Relaxed structures from a DFT study of the step O-MoCl4* + NH3 → O-MoCl3(NH2)* + HCl (earlier: MoCl5 binds at O-H and loses Cl as HCl) on α-cristobalite SiO2(101) with 4.9 single silanols per nm²

They can include metastable forms, forms that only their symmetry keeps from distorting, and reference structures, such as a clean host or a free molecule. Many lattices were held, and may come from another functional. Learned potentials proposed many of the starting structures, and made any amorphous part.

A slab (3 Cl, 17 H, 1 Mo, 1 N, 64 O and 32 Si atoms, net moment 1 μB), relaxed in r2SCAN+rVV10 with the first 40 atoms held:
118
Lattice="12.8567 0 0 -2.0524 12.6918 0 0 0 20" pbc="T T F"
H 7.08 2.814 4.75
H 3.353 5.987 4.75
H -0.375 9.16 4.75
H 8.755 12.333 4.75
H 1.73 0.184 5.224
H 10.859 3.357 5.224
H 7.132 6.53 5.224
H 3.405 9.703 5.224
O 5.86 1.102 6.082
Si 6.589 2.542 6.105
O 2.133 4.275 6.082
Si 2.862 5.715 6.105
O 11.262 7.448 6.082
Si -0.866 8.888 6.105
O 7.535 10.621 6.082
Si 8.264 12.061 6.105
O 9.266 0.518 6.524
O 5.539 3.691 6.524
O 1.812 6.864 6.524
O 10.942 10.037 6.524
Si 2.254 0.294 6.593
O 0 2.816 6.648
Si 11.383 3.467 6.593
O 9.129 5.989 6.648
Si 7.656 6.64 6.593
O 5.402 9.162 6.648
Si 3.929 9.813 6.593
O 1.675 12.335 6.648
O 2.383 1.84 7.04
O 11.512 5.013 7.04
O 7.785 8.186 7.04
O 4.058 11.358 7.04
Si 5.232 0.017 7.095
Si 1.505 3.19 7.095
Si 10.634 6.363 7.095
Si 6.907 9.536 7.095
O 7.806 2.577 7.164
O 4.078 5.75 7.164
O 0.351 8.923 7.164
O 9.48 12.096 7.164
Si 9.107 1.718 7.606
O 10.409 2.675 7.615
Si 5.378 4.892 7.607
O 6.681 5.847 7.616
Si 1.649 8.063 7.598
O 2.95 9.022 7.62
Si 10.775 11.24 7.592
O -0.769 12.185 7.62
O 5.274 0.664 8.578
O 1.539 3.826 8.575
O 10.652 7.003 8.577
O 6.949 10.158 8.581
O 8.933 1.126 9.099
O 5.18 4.331 9.11
O 1.435 7.476 9.089
O 10.523 10.665 9.078
O 1.84 11.639 9.942
Si 4.658 0.386 10.039
O 0.151 2.109 9.991
Si 0.913 3.538 10.03
O 9.29 5.3 10.027
Si 10.037 6.734 10.046
O 5.542 8.473 10.026
Si 6.335 9.887 10.045
O 3.613 1.543 10.442
O -0.119 4.723 10.401
O 9.011 7.917 10.431
O 5.309 11.08 10.401
Si 9.451 1.316 10.625
Si 5.711 4.496 10.636
Si 1.979 7.625 10.604
O -0.289 10.162 10.639
Si 11.092 10.833 10.577
O 10.929 0.69 10.827
O 7.187 3.869 10.79
O 3.456 7.016 10.758
Si 1.232 10.546 10.944
O 9.574 2.877 11.01
O 2.097 9.199 11.007
O -1.585 12.38 11.004
Si 12.471 1.064 11.116
O 2.091 3.563 11.133
Si 8.719 4.245 11.126
O 5.82 6.047 11.076
O 11.239 6.767 11.13
Si 4.98 7.422 11.131
O 5.816 0.362 11.162
O 7.508 9.904 11.155
Si -0.331 5.875 11.52
Si 5.101 12.211 11.54
O 8.413 0.533 11.588
Si 3.402 2.714 11.554
O 4.697 3.679 11.596
O 0.962 6.853 11.595
Si 8.833 9.068 11.565
O 10.121 10.052 11.595
O 1.343 11.267 12.437
O -0.194 1.731 12.588
O 8.818 4.878 12.614
O 5.165 8.033 12.622
H 4.929 8.952 12.805
O 4.892 11.411 12.934
H 0.674 1.621 13.002
O 3.018 2.103 13.002
H 9.697 5.033 12.978
O -0.675 5.219 12.967
O 8.729 8.47 13.061
H -0.319 4.345 13.157
H 7.962 7.93 13.275
H 3.646 1.605 13.545
H 4.399 11.825 13.657
N -0.226 9.529 14.173
H -1.234 9.658 14.208
Mo 1.04 10.968 14.189
H 0.037 8.553 14.278
Cl 2.517 9.431 14.99
Cl -0.683 12.254 14.952
Cl 2.547 12.675 14.974

A slab (3 Cl, 17 H, 1 Mo, 1 N, 64 O and 32 Si atoms, net moment 1 μB), relaxed in rev-vdW-DF2 with the first 40 atoms held:
118
Lattice="12.8567 0 0 -2.0524 12.6918 0 0 0 20" pbc="T T F"
H 7.08 2.814 4.75
H 3.353 5.987 4.75
H -0.375 9.16 4.75
H 8.755 12.333 4.75
H 1.73 0.184 5.224
H 10.859 3.357 5.224
H 7.132 6.53 5.224
H 3.405 9.703 5.224
O 5.86 1.102 6.082
Si 6.589 2.542 6.105
O 2.133 4.275 6.082
Si 2.862 5.715 6.105
O 11.262 7.448 6.082
Si -0.866 8.888 6.105
O 7.535 10.621 6.082
Si 8.264 12.061 6.105
O 9.266 0.518 6.524
O 5.539 3.691 6.524
O 1.812 6.864 6.524
O 10.942 10.037 6.524
Si 2.254 0.294 6.593
O 0 2.816 6.648
Si 11.383 3.467 6.593
O 9.129 5.989 6.648
Si 7.656 6.64 6.593
O 5.402 9.162 6.648
Si 3.929 9.813 6.593
O 1.675 12.335 6.648
O 2.383 1.84 7.04
O 11.512 5.013 7.04
O 7.785 8.186 7.04
O 4.058 11.358 7.04
Si 5.232 0.017 7.095
Si 1.505 3.19 7.095
Si 10.634 6.363 7.095
Si 6.907 9.536 7.095
O 7.806 2.577 7.164
O 4.078 5.75 7.164
O 0.351 8.923 7.164
O 9.48 12.096 7.164
Si 9.108 1.713 7.627
O 10.418 2.676 7.647
Si 5.379 4.887 7.629
O 6.691 5.848 7.648
Si 1.65 8.058 7.62
Si 10.776 11.235 7.615
O 2.96 9.023 7.652
O -0.76 12.185 7.651
O 5.271 0.669 8.593
O 1.546 3.838 8.586
O 10.651 7.015 8.589
O 6.953 10.17 8.592
O 8.924 1.106 9.127
O 5.166 4.312 9.138
O 1.422 7.456 9.117
O 10.507 10.649 9.108
O 0.155 2.091 10.002
Si 0.902 3.541 10.044
O 9.282 5.291 10.046
O 5.535 8.464 10.04
O 1.835 11.626 9.977
Si 4.645 0.391 10.064
Si 10.023 6.742 10.064
Si 6.322 9.895 10.061
O -0.159 4.723 10.401
O 8.975 7.926 10.445
O 5.273 11.09 10.406
O 3.577 1.549 10.458
Si 1.986 7.596 10.641
Si 11.099 10.809 10.613
Si 9.463 1.295 10.661
Si 5.719 4.473 10.671
O -0.284 10.101 10.663
O 7.195 3.811 10.816
O 3.466 6.958 10.787
O 10.943 0.639 10.861
O 9.621 2.865 11.046
Si 1.238 10.52 10.991
O -1.539 12.362 11.048
O 5.866 6.035 11.114
O 2.136 9.178 11.053
O 5.801 0.393 11.209
Si 12.489 1.046 11.152
O 2.073 3.595 11.173
Si 8.73 4.226 11.164
O 11.224 6.795 11.168
Si 4.993 7.405 11.165
O 7.487 9.935 11.197
O 8.416 0.525 11.645
Si 3.379 2.717 11.595
Si -0.355 5.864 11.552
Si 8.809 9.069 11.608
Si 5.083 12.21 11.578
O 4.696 3.672 11.656
O 0.962 6.831 11.651
O 10.121 10.042 11.655
O 1.325 11.234 12.501
O -0.18 1.735 12.63
O 8.814 4.862 12.665
O 5.176 8.024 12.668
H 4.927 8.952 12.844
H 0.713 1.659 13.026
O 2.968 2.092 13.047
H 9.704 5.013 13.035
O -0.724 5.183 12.997
O 4.864 11.383 12.971
O 8.69 8.455 13.111
H -0.385 4.284 13.166
H 7.881 7.957 13.325
H 3.603 1.586 13.598
H 4.362 11.804 13.699
N -0.252 9.463 14.216
H -1.272 9.58 14.236
H 0.016 8.477 14.309
Mo 1.01 10.918 14.262
Cl 2.52 12.649 15.015
Cl 2.481 9.395 15.104
Cl -0.715 12.184 15.052

A slab (3 Cl, 17 H, 1 Mo, 1 N, 64 O and 32 Si atoms, net moment 1 μB), relaxed in PBEsol with the first 40 atoms held:
118
Lattice="12.8567 0 0 -2.0524 12.6918 0 0 0 20" pbc="T T F"
H 7.08 2.814 4.75
H 3.353 5.987 4.75
H -0.375 9.16 4.75
H 8.755 12.333 4.75
H 1.73 0.184 5.224
H 10.859 3.357 5.224
H 7.132 6.53 5.224
H 3.405 9.703 5.224
O 5.86 1.102 6.082
Si 6.589 2.542 6.105
O 2.133 4.275 6.082
Si 2.862 5.715 6.105
O 11.262 7.448 6.082
Si -0.866 8.888 6.105
O 7.535 10.621 6.082
Si 8.264 12.061 6.105
O 9.266 0.518 6.524
O 5.539 3.691 6.524
O 1.812 6.864 6.524
O 10.942 10.037 6.524
Si 2.254 0.294 6.593
O 0 2.816 6.648
Si 11.383 3.467 6.593
O 9.129 5.989 6.648
Si 7.656 6.64 6.593
O 5.402 9.162 6.648
Si 3.929 9.813 6.593
O 1.675 12.335 6.648
O 2.383 1.84 7.04
O 11.512 5.013 7.04
O 7.785 8.186 7.04
O 4.058 11.358 7.04
Si 5.232 0.017 7.095
Si 1.505 3.19 7.095
Si 10.634 6.363 7.095
Si 6.907 9.536 7.095
O 7.806 2.577 7.164
O 4.078 5.75 7.164
O 0.351 8.923 7.164
O 9.48 12.096 7.164
Si 9.111 1.716 7.621
O 10.416 2.679 7.635
Si 5.381 4.891 7.624
O 6.688 5.849 7.635
Si 1.651 8.061 7.615
O 2.957 9.023 7.64
Si 10.779 11.239 7.609
O -0.761 12.186 7.639
O 5.243 0.628 8.606
O 1.554 3.843 8.576
O 10.648 7.003 8.589
O 6.945 10.159 8.593
O 8.952 1.126 9.127
O 5.192 4.34 9.143
O 1.426 7.482 9.119
O 10.531 10.679 9.112
O 0.162 2.101 9.976
Si 0.901 3.55 10.024
O 5.484 8.501 10.045
Si 4.649 0.401 10.096
O 9.236 5.327 10.051
Si 10.017 6.751 10.063
Si 6.308 9.906 10.059
O 1.817 11.653 10.111
O -0.167 4.723 10.365
O 9.002 7.96 10.435
O 5.293 11.125 10.401
O 3.608 1.584 10.47
Si 11.074 10.854 10.63
Si 9.463 1.341 10.664
Si 5.702 4.527 10.685
Si 1.953 7.607 10.652
O -0.316 10.148 10.739
O 3.437 6.993 10.815
O 10.945 0.721 10.912
O 7.171 3.878 10.892
O 9.583 2.909 11.037
O 5.829 6.086 11.122
O 2.078 9.177 11.098
Si 1.204 10.529 11.087
O -1.568 12.402 11.067
O 5.83 0.426 11.205
Si 12.499 1.102 11.161
O 2.063 3.612 11.153
Si 8.715 4.274 11.188
O 11.213 6.773 11.166
Si 4.957 7.451 11.179
O 7.465 9.92 11.196
Si -0.37 5.839 11.533
O 8.43 0.556 11.64
Si 3.374 2.755 11.587
O 0.937 6.811 11.637
Si 8.803 9.085 11.601
Si 5.105 12.239 11.57
O 4.667 3.732 11.657
O 10.074 10.099 11.65
O -0.112 1.827 12.611
O 1.29 11.164 12.63
O 8.873 4.9 12.682
O 5.148 8.075 12.673
H 4.957 9.021 12.827
H 0.814 1.795 12.944
O 2.944 2.144 13.035
H -0.453 4.179 13.041
H 9.789 5.045 12.992
O -0.733 5.113 12.954
O 4.887 11.422 12.964
O 8.69 8.467 13.098
H 7.901 7.93 13.289
H 3.576 1.635 13.594
H 4.38 11.867 13.68
Mo 1.162 11.101 14.425
N -0.059 9.676 14.785
Cl 4.736 0.208 14.878
H -1.064 9.816 14.935
H 0.241 8.723 15.019
Cl -0.486 12.455 15.189
Cl 2.727 9.726 15.314
